Relaxed point defects in BNC14Si16 (I-42m)

Each is one defect in a periodic cell, named by the atoms that it adds and removes. Nearby atoms may have rearranged, and its site needn't be the most stable one. Unless it was free, the lattice is the bulk crystal's, which may come from another functional.

One B vacancy (B3C56N4Si64, charge -1), loosely relaxed in r2SCAN:
127
Lattice="-8.7285 8.7285 0 8.7285 8.7285 0 0 8.7285 -8.7437" pbc="T T T"
N -4.361 13.093 -8.742
C -6.488 15.257 -8.727
C 6.493 19.653 -8.727
Si 1.202 9.689 -7.747
Si -1.081 11.977 -7.667
Si 1.083 14.173 -7.655
Si 3.255 16.368 -7.651
Si 7.513 16.504 -7.738
Si -3.252 18.543 -7.652
Si -1.08 20.738 -7.656
Si 1.084 22.934 -7.668
Si 3.275 11.985 -7.633
Si -3.246 14.177 -7.63
Si 5.457 14.197 -7.631
Si -1.097 16.349 -7.636
Si -5.409 16.358 -7.644
Si 1.1 18.563 -7.636
Si 5.407 18.554 -7.64
Si 3.251 20.736 -7.633
C 0.028 10.832 -6.623
C -2.156 13.068 -6.588
C 2.18 13.092 -6.597
C -4.339 15.271 -6.575
C 4.345 15.283 -6.588
C 8.701 15.359 -6.625
C -4.344 19.63 -6.585
C 4.342 19.648 -6.574
C -2.174 21.826 -6.596
C 2.16 21.847 -6.588
C -0.001 15.263 -6.529
C -6.498 17.438 -6.527
C -2.179 17.451 -6.524
C 2.18 17.467 -6.525
C 6.483 17.479 -6.524
C 0.005 19.654 -6.529
Si 1.09 7.641 -5.508
Si -1.098 9.816 -5.511
Si 3.291 9.822 -5.463
Si -3.259 11.988 -5.481
Si 1.102 11.98 -5.5
Si 5.478 11.994 -5.476
Si -5.468 14.196 -5.48
Si -1.081 14.17 -5.463
Si 3.254 14.191 -5.476
Si 7.625 14.208 -5.499
Si -3.258 16.358 -5.453
Si 1.098 16.355 -5.479
Si 5.432 16.364 -5.468
Si 3.265 18.549 -5.454
Si -1.092 18.556 -5.478
Si 1.085 20.742 -5.461
C -2.155 6.585 -4.386
C 2.132 6.575 -4.389
C -4.363 8.737 -4.374
N -0.002 8.73 -4.393
C -2.135 10.885 -4.387
C 2.154 10.875 -4.385
B -4.364 13.094 -4.373
C 0.014 13.094 -4.372
B 4.366 13.093 -4.374
C 8.716 13.094 -4.374
C -2.13 15.303 -4.357
C 2.158 15.314 -4.362
C -4.363 17.444 -4.373
N 0.003 17.459 -4.355
C -2.151 19.603 -4.362
C 2.136 19.612 -4.359
Si 1.084 5.441 -3.284
Si -1.096 7.627 -3.269
Si 3.26 7.63 -3.294
Si -3.263 9.82 -3.293
Si 1.096 9.828 -3.27
Si 5.44 9.822 -3.283
Si -5.468 11.988 -3.266
Si -1.083 12.014 -3.286
Si 3.254 11.994 -3.272
Si -3.259 14.197 -3.267
Si 5.478 14.191 -3.271
Si 3.299 16.363 -3.28
Si 7.628 11.977 -3.246
Si 1.107 14.208 -3.248
Si -1.088 16.369 -3.24
Si 1.1 18.543 -3.235
C 2.157 4.339 -2.158
C -2.177 4.362 -2.151
C 0.003 6.534 -2.218
C 4.34 6.542 -2.171
C -4.342 6.554 -2.16
C -6.48 8.748 -2.224
C -2.178 8.738 -2.222
C 2.181 8.722 -2.223
C -4.34 10.919 -2.172
C -0.002 10.925 -2.219
C 4.346 10.902 -2.162
C -2.159 13.119 -2.159
C 2.177 13.097 -2.152
C -2.228 17.438 -2.22
C 8.703 10.827 -2.12
C 0.03 15.356 -2.125
Si 1.082 3.246 -1.078
Si -1.081 5.444 -1.092
Si 3.247 5.449 -1.116
Si -3.253 7.64 -1.096
Si 1.099 7.62 -1.111
Si 5.41 7.629 -1.104
Si -5.406 9.825 -1.106
Si -1.098 9.835 -1.111
Si 3.254 9.815 -1.095
Si -3.249 12.007 -1.114
Si 1.082 12.01 -1.092
Si 5.456 11.985 -1.114
Si -1.082 14.205 -1.079
Si 3.275 14.196 -1.117
Si 7.524 9.685 -0.994
Si 1.22 16.494 -1.016
C 0.001 4.352 -0.002
C -2.2 6.51 -0.001
C 2.202 6.51 -0.002
C 6.493 6.531 -0.021
C -4.338 8.729 -0.001
B 0.001 8.73 -0.002
C 4.339 8.729 -0.002
C -6.491 10.924 -0.018
C -2.201 10.95 -0.002
C 2.203 10.95 -0.002
N -4.365 13.094 -0.006
C 0.001 13.109 -0.002

One C vacancy (B4C55N4Si64, charge +2), relaxed in r2SCAN:
127
Lattice="-8.7285 8.7285 0 8.7285 8.7285 0 0 8.7285 -8.7437" pbc="T T T"
C -2.209 10.939 -8.739
N 4.36 13.091 -8.74
C 2.211 15.248 -8.741
C 6.517 15.243 -8.743
C 4.364 17.458 -8.742
C -2.214 19.668 -8.742
C 0.001 21.822 -8.742
B 0.014 26.146 -8.733
Si -5.356 16.269 -7.762
Si 1.007 9.939 -7.736
Si -1.099 12.018 -7.668
Si -3.252 14.178 -7.651
Si 1.085 14.193 -7.655
Si 3.269 16.372 -7.653
Si -3.256 18.54 -7.655
Si 5.449 18.541 -7.653
Si -1.082 20.721 -7.655
Si 1.086 22.896 -7.653
Si 3.265 12.011 -7.637
Si 5.461 14.192 -7.633
Si 7.597 16.344 -7.631
Si -1.098 16.353 -7.639
Si 1.105 18.557 -7.637
Si 3.263 20.711 -7.634
C -2.175 13.089 -6.579
C 2.174 13.102 -6.588
C -4.371 15.282 -6.577
C 4.356 15.282 -6.587
C -4.369 19.62 -6.599
C 4.37 19.632 -6.584
C -2.172 21.813 -6.59
C 2.177 21.828 -6.586
C 0.001 6.549 -6.539
C -2.195 8.722 -6.529
C 0.004 10.923 -6.519
C -0.007 15.269 -6.529
C -2.19 17.451 -6.53
C 2.188 17.464 -6.529
C 0.007 19.647 -6.529
Si -1.117 9.826 -5.479
Si -3.265 11.986 -5.475
Si 1.093 12.025 -5.461
Si 5.477 11.992 -5.463
Si -5.471 14.182 -5.475
Si -1.089 14.182 -5.458
Si 3.259 14.201 -5.478
Si -3.261 16.361 -5.46
Si 1.102 16.356 -5.482
Si 5.441 16.361 -5.46
Si 3.275 18.545 -5.462
Si -1.094 18.555 -5.481
Si 1.094 20.729 -5.461
Si 1.041 7.59 -5.416
Si 3.333 9.879 -5.396
Si 7.628 14.171 -5.445
C -2.155 6.578 -4.375
C 2.167 6.586 -4.378
C -4.365 8.73 -4.373
N 0.002 8.732 -4.38
C -2.154 10.882 -4.369
C 2.135 10.874 -4.381
C -8.725 13.094 -4.373
B -4.363 13.096 -4.369
C -0.001 13.092 -4.372
B 4.36 13.091 -4.375
C -2.151 15.306 -4.371
C 2.152 15.303 -4.371
C -4.367 17.442 -4.376
N 0 17.459 -4.371
C -2.15 19.608 -4.371
C 2.154 19.611 -4.374
Si 1.081 5.446 -3.278
Si -1.115 7.616 -3.251
Si 3.28 7.633 -3.265
Si -3.282 9.818 -3.286
Si 5.463 9.834 -3.27
Si -5.469 11.987 -3.272
Si -1.095 12.007 -3.282
Si 3.272 11.992 -3.258
Si 7.636 12.007 -3.283
Si -3.259 14.197 -3.264
Si 1.093 14.177 -3.288
Si 5.469 14.191 -3.269
Si -1.092 16.353 -3.268
Si 3.279 16.361 -3.294
Si 1.103 18.556 -3.273
Si 1.097 9.824 -3.248
C -2.176 4.37 -2.159
C 2.179 4.364 -2.161
C 0.006 6.542 -2.214
C -4.358 6.554 -2.161
C 4.373 6.557 -2.154
C -2.192 8.738 -2.215
C 2.192 8.723 -2.213
C -4.372 10.905 -2.158
C -0.009 10.918 -2.216
C 4.357 10.9 -2.156
C -2.177 13.1 -2.156
C 2.167 13.081 -2.158
C 0.009 15.263 -2.214
C 2.192 17.45 -2.219
C -2.176 17.456 -2.202
C -0.002 19.647 -2.215
Si 1.073 3.29 -1.105
Si -1.088 5.456 -1.093
Si 3.263 5.47 -1.105
Si -3.258 7.631 -1.105
Si 1.104 7.625 -1.099
Si 5.454 7.641 -1.08
Si -5.46 9.814 -1.107
Si -1.103 9.83 -1.103
Si 3.27 9.812 -1.081
Si 7.629 9.853 -1.102
Si -3.264 11.992 -1.108
Si 1.084 11.992 -1.084
Si 5.467 11.989 -1.111
Si -1.087 14.18 -1.088
Si 3.28 14.173 -1.125
Si 1.114 16.342 -1.133
N -4.363 4.364 -0.002
C 0 4.371 -0.001
C -2.212 6.52 -0.003
C -4.369 8.739 -0.002
B -0.001 8.73 0
C -6.51 10.946 -0.005
C 2.211 10.939 -0.001
C 2.203 15.24 -0.004

One C vacancy (B4C55N4Si64, charge -2), loosely relaxed in r2SCAN:
127
Lattice="-8.7285 8.7285 0 8.7285 8.7285 0 0 8.7285 -8.7437" pbc="T T T"
B 0.129 8.86 -8.709
C -2.203 10.936 -8.74
C -6.525 15.257 -8.742
C 6.584 15.313 -8.739
Si 1.112 14.133 -7.667
Si 5.475 14.205 -7.685
Si -1.114 16.344 -7.651
Si 3.273 16.351 -7.662
Si 5.464 18.541 -7.655
Si -3.327 18.568 -7.667
Si -1.107 20.729 -7.663
Si 1.083 22.922 -7.656
Si -1.064 11.969 -7.645
Si -3.259 14.199 -7.636
Si -5.488 16.393 -7.645
Si 7.688 16.418 -7.635
Si 1.1 18.559 -7.648
Si 3.265 20.722 -7.64
Si 2.89 11.628 -7.515
Si 1.186 9.924 -7.401
C -2.16 13.087 -6.6
C -0.005 15.248 -6.563
C -4.372 15.299 -6.601
C 4.362 15.271 -6.598
C -2.214 17.454 -6.563
C 4.375 19.635 -6.592
C -2.188 21.823 -6.6
C 2.176 21.835 -6.593
C -0.006 6.545 -6.525
C -2.187 8.726 -6.523
C 4.325 10.858 -6.543
C 2.129 13.064 -6.54
C 2.19 17.461 -6.546
C 0.001 19.653 -6.546
C 2.19 8.663 -6.429
C -0.069 10.925 -6.425
Si -3.25 11.991 -5.483
Si 5.43 11.986 -5.512
Si -5.467 14.211 -5.485
Si -1.088 14.181 -5.467
Si 3.256 14.162 -5.507
Si 7.618 14.179 -5.474
Si 1.1 16.337 -5.511
Si 5.447 16.348 -5.473
Si -3.279 16.368 -5.467
Si 3.278 18.546 -5.475
Si -1.122 18.561 -5.516
Si 1.09 20.736 -5.474
Si 1.092 7.589 -5.435
Si -1.138 9.824 -5.433
Si 3.272 9.794 -5.413
Si 1.066 12.004 -5.411
C -2.159 6.573 -4.371
B -4.344 13.117 -4.399
B 4.36 13.09 -4.37
C -2.142 15.318 -4.387
C 2.153 15.29 -4.404
N -0.004 17.456 -4.414
C 4.366 17.456 -4.385
C -2.169 19.612 -4.406
C 2.159 19.619 -4.398
C -0.004 21.827 -4.384
C 2.156 6.556 -4.343
N -0.019 8.713 -4.335
C 4.377 8.715 -4.342
C -2.175 10.888 -4.345
C 2.142 10.871 -4.336
C -0.017 13.107 -4.343
Si 1.102 5.434 -3.27
Si 3.288 7.621 -3.267
Si -3.296 9.832 -3.273
Si 5.466 9.822 -3.281
Si -5.448 12.008 -3.301
Si -1.105 12.018 -3.268
Si 3.255 11.985 -3.26
Si 7.618 12.005 -3.312
Si -3.247 14.213 -3.27
Si 1.093 14.195 -3.281
Si 5.465 14.194 -3.266
Si 3.275 16.344 -3.315
Si -1.09 16.367 -3.274
Si 1.099 18.554 -3.297
Si -1.118 7.61 -3.239
Si 1.091 9.819 -3.235
C 2.188 17.424 -2.278
C -0.032 19.644 -2.273
C -2.177 4.362 -2.166
C 0.005 6.519 -2.204
C -4.368 6.555 -2.166
C 4.388 6.576 -2.165
C -2.211 8.738 -2.205
C 2.191 8.711 -2.201
C -0.02 10.92 -2.202
C 4.362 10.901 -2.155
C -4.35 10.951 -2.194
C -6.509 13.103 -2.187
C -2.158 13.119 -2.166
C 2.168 13.093 -2.154
C 0.018 15.301 -2.207
C -2.158 17.478 -2.206
Si 1.255 3.114 -1.214
Si -5.607 9.982 -1.221
Si -1.059 5.408 -1.093
Si 3.318 5.451 -1.099
Si 1.109 7.599 -1.095
Si -3.321 7.67 -1.093
Si 5.484 7.651 -1.094
Si -1.13 9.839 -1.094
Si 3.274 9.809 -1.088
Si 7.658 9.861 -1.11
Si -3.284 12.048 -1.097
Si 1.077 12.002 -1.087
Si 5.474 11.982 -1.11
Si -1.078 14.211 -1.095
Si 3.253 14.204 -1.111
Si 1.132 16.387 -1.112
N -4.237 13.228 -0.11
C 0.084 4.253 -0.023
N -4.364 4.367 -0.004
C -2.217 6.513 -0.018
C 2.22 6.496 -0.002
B -0.005 8.725 -0.009
C 4.37 8.726 -0.001
C -4.478 8.812 -0.022
C 2.211 10.942 -0.006
C -2.24 10.952 -0.003
C -0.005 13.101 0

One C vacancy (B4C55N4Si64, charge +1, atomic moments summing to 0.5 μB), loosely relaxed in r2SCAN:
127
Lattice="-8.7285 8.7285 0 8.7285 8.7285 0 0 8.7285 -8.7437" pbc="T T T"
C -2.207 10.933 -8.738
C 0.002 13.089 -8.742
N 4.362 13.093 -8.742
C 2.21 15.245 -8.741
C 6.516 15.246 -8.742
B -8.705 17.415 -8.723
C 4.363 17.458 -8.741
C 0.006 21.835 -8.739
Si 1.073 9.878 -7.681
Si -1.088 12.001 -7.661
Si 1.087 14.186 -7.655
Si -5.373 16.366 -7.741
Si 3.269 16.37 -7.653
Si -3.254 18.543 -7.668
Si -1.079 20.731 -7.656
Si 3.268 12.003 -7.639
Si -3.258 14.185 -7.648
Si 5.463 14.191 -7.632
Si 7.608 16.339 -7.621
Si -1.1 16.35 -7.643
Si 5.451 18.539 -7.649
Si 1.104 18.559 -7.638
Si 3.262 20.717 -7.633
Si 1.092 22.92 -7.646
C -2.17 13.085 -6.584
C 2.176 13.098 -6.588
C -4.371 15.289 -6.592
C 4.356 15.281 -6.587
C -4.367 19.617 -6.603
C 4.37 19.633 -6.584
C -2.175 21.812 -6.587
C 2.176 21.833 -6.587
C -0.004 6.546 -6.523
C -2.194 8.721 -6.523
C 0.016 10.906 -6.516
C -0.005 15.267 -6.531
C -2.189 17.451 -6.534
C 2.188 17.464 -6.529
C 0.008 19.649 -6.53
Si -1.116 9.823 -5.462
Si 3.284 9.821 -5.462
Si -3.267 11.993 -5.475
Si 1.094 12.014 -5.46
Si 5.469 11.982 -5.471
Si -5.478 14.207 -5.483
Si -1.089 14.18 -5.461
Si 3.26 14.196 -5.478
Si -3.269 16.357 -5.471
Si 1.103 16.354 -5.483
Si 5.444 16.358 -5.456
Si 3.277 18.547 -5.462
Si -1.096 18.554 -5.485
Si 1.094 20.734 -5.462
Si 1.028 7.668 -5.409
Si 7.632 14.173 -5.446
C -2.159 6.571 -4.368
C 2.147 6.588 -4.376
C -4.364 8.731 -4.372
C -2.16 10.892 -4.369
C 2.134 10.858 -4.391
B -4.369 13.109 -4.378
C 0.001 13.092 -4.374
B 4.358 13.083 -4.377
C -2.15 15.307 -4.376
C 2.154 15.303 -4.372
C -4.38 17.434 -4.391
N 0.002 17.458 -4.373
C -2.153 19.603 -4.373
C 2.155 19.613 -4.375
C 0 21.818 -4.37
N -0.058 8.738 -4.314
Si 1.081 5.45 -3.283
Si 3.268 7.628 -3.276
Si -3.28 9.822 -3.284
Si 5.451 9.826 -3.283
Si -5.468 11.996 -3.275
Si -1.095 12.011 -3.282
Si 3.265 11.978 -3.27
Si 7.635 12.002 -3.284
Si -3.261 14.201 -3.268
Si 1.096 14.175 -3.288
Si 5.466 14.184 -3.27
Si -1.092 16.352 -3.269
Si 3.283 16.359 -3.29
Si 1.106 18.554 -3.271
Si -1.123 7.621 -3.242
Si 1.083 9.823 -3.247
C -2.176 4.362 -2.158
C 2.175 4.361 -2.158
C -4.354 6.55 -2.163
C 0.001 6.536 -2.209
C 4.37 6.558 -2.156
C -2.193 8.74 -2.213
C 2.187 8.722 -2.213
C -4.369 10.915 -2.164
C -0.01 10.928 -2.21
C 4.355 10.894 -2.159
C -2.175 13.108 -2.158
C 2.172 13.079 -2.162
C 0.012 15.265 -2.216
C -2.178 17.455 -2.205
C 2.197 17.45 -2.218
C -0.001 19.642 -2.213
Si 1.081 3.277 -1.096
Si -1.086 5.448 -1.09
Si 3.262 5.468 -1.108
Si -3.253 7.634 -1.109
Si 1.1 7.621 -1.101
Si 5.453 7.64 -1.081
Si -5.444 9.815 -1.108
Si -1.105 9.833 -1.104
Si 3.267 9.81 -1.083
Si 7.636 9.845 -1.095
Si -3.261 11.997 -1.111
Si 1.084 12 -1.082
Si 5.465 11.984 -1.11
Si -1.084 14.186 -1.087
Si 3.277 14.181 -1.118
Si 1.123 16.338 -1.124
C -6.509 6.521 -0.002
C -2.208 6.514 -0.006
C -4.325 8.743 -0.042
B -0.001 8.731 -0.001
C -6.505 10.937 -0.003
C 2.211 10.942 0
C -2.207 10.951 -0.001
N 4.367 13.089 -0.002

One C vacancy (B4C55N4Si64, charge -1, atomic moments summing to 0.4 μB), loosely relaxed in r2SCAN:
127
Lattice="-8.7285 8.7285 0 8.7285 8.7285 0 0 8.7285 -8.7437" pbc="T T T"
B 0.122 8.853 -8.706
C -2.203 10.938 -8.742
C 6.574 15.305 -8.742
Si 1.106 14.141 -7.665
Si 5.468 14.197 -7.681
Si 3.273 16.356 -7.665
Si 5.463 18.539 -7.658
Si -3.319 18.565 -7.669
Si -1.102 20.73 -7.665
Si 1.081 22.919 -7.659
Si -1.068 11.973 -7.644
Si -3.262 14.196 -7.636
Si -1.111 16.349 -7.649
Si -5.486 16.391 -7.647
Si 7.682 16.412 -7.635
Si 1.099 18.558 -7.648
Si 3.266 20.723 -7.64
Si 2.899 11.649 -7.505
Si 1.184 9.922 -7.415
C -2.162 13.089 -6.599
C -4.372 15.299 -6.601
C -0.007 15.25 -6.559
C 4.359 15.272 -6.599
C -2.214 17.455 -6.56
C -4.397 19.588 -6.554
C 4.376 19.634 -6.594
C -2.187 21.818 -6.6
C 2.177 21.836 -6.595
C -0.006 6.544 -6.526
C -2.188 8.725 -6.524
C 2.127 13.074 -6.541
C 2.19 17.461 -6.544
C 0.002 19.651 -6.543
C 2.19 8.667 -6.435
C -0.067 10.925 -6.43
Si -3.251 11.991 -5.483
Si 5.434 11.99 -5.508
Si -5.466 14.208 -5.484
Si -1.088 14.181 -5.464
Si 3.259 14.167 -5.502
Si 7.621 14.178 -5.474
Si 1.099 16.341 -5.508
Si 5.448 16.349 -5.474
Si -3.28 16.37 -5.465
Si 3.281 18.545 -5.476
Si -1.118 18.557 -5.511
Si 1.09 20.74 -5.475
Si 1.089 7.595 -5.437
Si -1.136 9.821 -5.437
Si 3.276 9.788 -5.413
Si 1.057 12.009 -5.41
C -2.158 6.572 -4.371
B -4.344 13.116 -4.398
B 4.359 13.089 -4.371
C -2.143 15.318 -4.384
C 2.151 15.293 -4.398
N -0.004 17.457 -4.41
C 4.368 17.455 -4.387
C -2.167 19.61 -4.398
C 2.159 19.618 -4.398
C -0.003 21.827 -4.385
C 2.156 6.559 -4.346
N -0.017 8.714 -4.339
C 4.377 8.716 -4.343
C -2.172 10.886 -4.348
C 2.141 10.872 -4.345
C -0.018 13.11 -4.341
Si 1.1 5.436 -3.277
Si 3.288 7.624 -3.268
Si -3.291 9.827 -3.279
Si 5.463 9.82 -3.279
Si -5.446 12.008 -3.303
Si -1.105 12.018 -3.269
Si 3.255 11.985 -3.262
Si 7.625 12.008 -3.312
Si -3.249 14.21 -3.268
Si 1.092 14.193 -3.28
Si 5.464 14.191 -3.268
Si 3.279 16.349 -3.316
Si -1.091 16.367 -3.273
Si 1.096 18.549 -3.309
Si -1.114 7.614 -3.244
Si 1.089 9.818 -3.24
C 2.185 17.433 -2.278
C -0.017 19.641 -2.271
C -2.176 4.361 -2.164
C 0.007 6.52 -2.206
C -4.368 6.555 -2.165
C 4.387 6.574 -2.162
C -2.208 8.737 -2.208
C 2.189 8.713 -2.205
C -4.352 10.942 -2.193
C -0.02 10.92 -2.206
C 4.361 10.901 -2.155
C -6.514 13.1 -2.187
C -2.16 13.118 -2.164
C 2.168 13.092 -2.155
C 0.019 15.301 -2.206
C -2.157 17.48 -2.206
Si 1.215 3.163 -1.199
Si -5.561 9.933 -1.212
Si -1.064 5.415 -1.095
Si 3.317 5.449 -1.098
Si 1.108 7.605 -1.095
Si -3.312 7.665 -1.096
Si 5.479 7.654 -1.092
Si -1.124 9.837 -1.096
Si 3.273 9.809 -1.087
Si 7.66 9.855 -1.104
Si -3.283 12.046 -1.099
Si 1.078 12.001 -1.087
Si 5.468 11.986 -1.107
Si -1.077 14.207 -1.093
Si 3.256 14.198 -1.109
Si 1.127 16.389 -1.107
N -4.254 13.207 -0.102
C 0.072 4.267 -0.019
N -4.364 4.368 -0.003
C -6.523 6.528 0
C -2.217 6.513 -0.013
C 2.218 6.496 -0.004
B -0.005 8.726 -0.008
C 4.369 8.728 -0.002
C -4.463 8.8 -0.021
C 2.211 10.942 -0.004
C -2.236 10.951 -0.005
C -0.004 13.1 -0.002

One N vacancy (B4C56N3Si64, charge -1), relaxed in r2SCAN:
127
Lattice="-8.7285 8.7285 0 8.7285 8.7285 0 0 8.7285 -8.7437" pbc="T T T"
C -2.213 15.241 -8.732
C 2.23 15.228 -8.707
B 0.002 17.457 -8.725
C -2.228 19.686 -8.707
C 2.217 19.672 -8.733
Si 1.128 9.849 -7.688
Si -1.078 11.999 -7.675
Si 7.608 16.329 -7.688
Si -5.45 16.375 -7.676
Si 5.459 18.537 -7.672
Si 1.084 22.909 -7.674
Si 3.265 11.989 -7.639
Si -3.264 14.187 -7.629
Si 1.092 14.166 -7.64
Si 5.469 14.193 -7.638
Si -1.106 16.348 -7.628
Si 3.289 16.365 -7.64
Si -3.287 18.545 -7.641
Si 1.108 18.563 -7.627
Si -1.088 20.742 -7.641
Si 3.27 20.722 -7.629
C 0.03 10.947 -6.603
C -2.165 13.077 -6.592
C 2.181 13.083 -6.57
C -4.376 15.286 -6.594
C 4.376 15.279 -6.571
C 6.516 17.429 -6.598
C -6.503 17.481 -6.609
C -4.372 19.636 -6.57
C 4.381 19.626 -6.591
C -2.174 21.831 -6.57
C 2.174 21.835 -6.592
C -0.022 23.966 -6.605
C -0.003 15.26 -6.522
C -2.197 17.452 -6.521
C 2.196 17.461 -6.521
C 0.006 19.653 -6.52
Si 0.978 7.76 -5.623
Si -0.958 9.697 -5.616
Si 3.244 9.804 -5.463
Si -3.221 11.951 -5.484
Si 1.081 11.97 -5.461
Si 5.463 11.994 -5.474
Si -5.501 14.23 -5.485
Si -1.09 14.165 -5.459
Si 3.269 14.188 -5.473
Si 7.652 14.214 -5.46
Si 1.106 16.35 -5.477
Si -3.29 16.362 -5.458
Si 5.487 16.375 -5.459
Si 3.292 18.546 -5.459
Si -1.105 18.56 -5.477
Si 1.094 20.746 -5.458
C 0.002 4.38 -4.374
C 2.078 6.652 -4.403
C -4.347 8.729 -4.374
C 4.35 8.729 -4.373
C -2.072 10.802 -4.401
B -4.361 13.092 -4.395
C 0.002 13.078 -4.374
B 4.365 13.092 -4.353
C -2.155 15.299 -4.379
C 2.159 15.299 -4.368
N 0.002 17.457 -4.374
C -2.157 19.615 -4.368
C 2.16 19.614 -4.379
C -2.075 6.653 -4.345
C 2.076 10.802 -4.346
Si 1.079 5.486 -3.287
Si 3.244 7.647 -3.289
Si -3.241 9.804 -3.284
Si 5.44 9.817 -3.289
Si -5.459 11.995 -3.273
Si -1.077 11.97 -3.287
Si 3.225 11.951 -3.263
Si 7.638 12.018 -3.289
Si -3.266 14.188 -3.274
Si 1.094 14.165 -3.289
Si 5.504 14.23 -3.262
Si -1.102 16.35 -3.271
Si 3.293 16.361 -3.289
Si 1.108 18.56 -3.27
Si -0.975 7.76 -3.124
Si 0.962 9.697 -3.132
C -2.17 4.378 -2.155
C 2.178 4.374 -2.177
C -4.348 6.558 -2.154
C 4.356 6.551 -2.177
C -4.353 10.907 -2.177
C 4.351 10.897 -2.156
C -2.178 13.083 -2.177
C 2.169 13.078 -2.155
C 0.006 15.26 -2.225
C -2.192 17.461 -2.226
C 2.2 17.452 -2.226
C -0.003 19.653 -2.227
C 0.025 6.51 -2.142
C 2.216 8.701 -2.149
C -2.222 8.753 -2.138
C -0.026 10.947 -2.144
Si 1.092 3.286 -1.107
Si -1.081 5.451 -1.073
Si 3.263 5.464 -1.11
Si -3.275 7.647 -1.071
Si 1.124 7.601 -1.059
Si 5.443 7.636 -1.107
Si -5.438 9.816 -1.106
Si -1.124 9.849 -1.059
Si 3.273 9.809 -1.075
Si 7.624 9.834 -1.12
Si -3.261 11.989 -1.109
Si 1.081 12 -1.072
Si 5.462 11.994 -1.118
Si -1.089 14.166 -1.107
Si 3.268 14.187 -1.119
Si 1.11 16.348 -1.12
N -4.363 4.364 -0.002
C 0.007 4.364 -0.001
C -4.363 8.732 -0.002
C 4.366 8.723 -0.002
C 6.515 10.943 -0.015
C -6.497 10.958 -0.041
N -4.362 13.094 -0.002
C -0.003 13.093 -0.002
C -2.226 15.228 -0.04
C 2.217 15.241 -0.015
B 0.002 17.457 -0.022

One interstitial Si atom (B4C56N4Si65, charge +2), relaxed in r2SCAN:
129
Lattice="-8.7285 8.7285 0 8.7285 8.7285 0 0 8.7285 -8.7437" pbc="T T T"
N -4.351 13.099 -8.729
C -6.53 15.275 -8.717
Si -1.079 12.003 -7.66
Si 3.276 11.983 -7.665
Si 1.089 14.2 -7.677
Si 5.488 14.198 -7.665
Si 3.273 16.387 -7.678
Si -3.249 18.547 -7.665
Si 5.469 18.554 -7.66
Si -1.074 20.72 -7.665
Si 1.112 9.843 -7.645
Si -3.231 14.216 -7.607
Si -5.445 16.387 -7.639
Si -1.1 16.361 -7.642
Si 7.631 16.362 -7.647
Si 1.109 18.571 -7.642
Si 3.263 20.709 -7.612
Si 1.085 22.92 -7.638
C -2.162 13.091 -6.593
C 2.176 13.084 -6.614
C -4.363 15.295 -6.589
C 4.391 15.304 -6.614
C -4.352 19.644 -6.589
C 4.383 19.641 -6.593
C -2.168 21.827 -6.59
C 2.182 21.837 -6.59
C 0.002 6.552 -6.539
C -2.181 8.734 -6.541
C 2.195 8.745 -6.539
C 0.012 10.927 -6.539
C 0.007 15.266 -6.532
C -2.185 17.458 -6.537
C 2.208 17.47 -6.531
C 0.017 19.658 -6.537
Si 3.254 14.221 -5.676
Si 1.115 7.63 -5.487
Si -1.098 9.842 -5.494
Si 3.29 9.809 -5.483
Si -3.25 11.996 -5.486
Si 1.092 12.001 -5.483
Si 5.509 11.963 -5.517
Si -5.461 14.207 -5.48
Si -1.115 14.193 -5.486
Si 7.664 14.184 -5.484
Si -3.269 16.365 -5.469
Si 1.097 16.373 -5.523
Si 5.47 16.382 -5.483
Si -1.095 18.566 -5.506
Si 3.281 18.589 -5.485
Si 1.106 20.742 -5.468
C -2.126 6.598 -4.404
C 2.162 6.585 -4.378
N 0.01 8.738 -4.378
C -4.342 8.769 -4.395
C -2.145 10.894 -4.383
C 2.151 10.873 -4.403
C -8.72 13.101 -4.38
B -4.355 13.1 -4.381
C -0.02 13.089 -4.395
B 4.363 13.111 -4.371
C -2.147 15.313 -4.38
C 2.193 15.283 -4.353
C -4.354 17.467 -4.38
N 0.021 17.454 -4.378
C -2.151 19.627 -4.378
C 2.163 19.623 -4.382
Si 1.109 5.46 -3.289
Si -1.075 7.642 -3.266
Si 3.287 7.634 -3.291
Si 1.104 9.822 -3.263
Si 5.473 9.811 -3.294
Si -3.253 9.86 -3.285
Si 3.251 11.806 -3.263
Si -5.462 12.001 -3.274
Si -1.113 12 -3.285
Si 7.663 12 -3.294
Si -3.257 14.207 -3.274
Si 0.914 14.189 -3.282
Si 3.29 14.188 -3.305
Si 5.669 14.227 -3.26
Si -1.114 16.372 -3.275
Si 3.285 16.558 -3.284
Si 1.102 18.591 -3.271
C -2.148 4.358 -2.159
C 2.18 4.367 -2.166
C 0.016 6.548 -2.223
C 4.379 6.564 -2.166
C -2.184 8.745 -2.232
C 2.202 8.729 -2.223
C -6.548 8.762 -2.202
C -4.362 10.915 -2.167
C 0.002 10.933 -2.23
C 4.388 10.894 -2.158
C -2.17 13.109 -2.165
C 2.217 13.128 -2.195
C -0.015 15.296 -2.201
C 4.348 15.258 -2.197
C -2.179 17.474 -2.221
C 0.001 19.656 -2.219
Si 1.097 3.279 -1.101
Si -1.063 5.472 -1.094
Si 3.266 5.477 -1.127
Si 1.117 7.627 -1.116
Si 5.464 7.648 -1.103
Si -3.217 7.666 -1.085
Si -5.446 9.847 -1.089
Si -1.1 9.843 -1.107
Si 3.272 9.808 -1.093
Si 7.63 9.844 -1.113
Si -3.255 11.996 -1.121
Si 1.075 11.961 -1.082
Si 5.489 11.983 -1.11
Si -1.101 14.19 -1.087
Si 1.109 16.364 -1.104
Si 3.277 14.196 -0.929
C -2.201 2.219 -0.002
C 0.007 4.371 -0.007
C -2.205 6.52 -0.014
C 2.22 6.527 -0.006
B -8.721 8.74 -0.008
C -4.359 8.726 -0.02
B 0.009 8.734 -0.007
C 4.375 8.739 -0.009
C -6.512 10.947 -0.011
C -2.203 10.949 -0.007
C 2.228 10.954 -0.013
N -4.354 13.1 -0.006
C 0.019 13.106 -0.018
C -2.201 15.26 -0.011
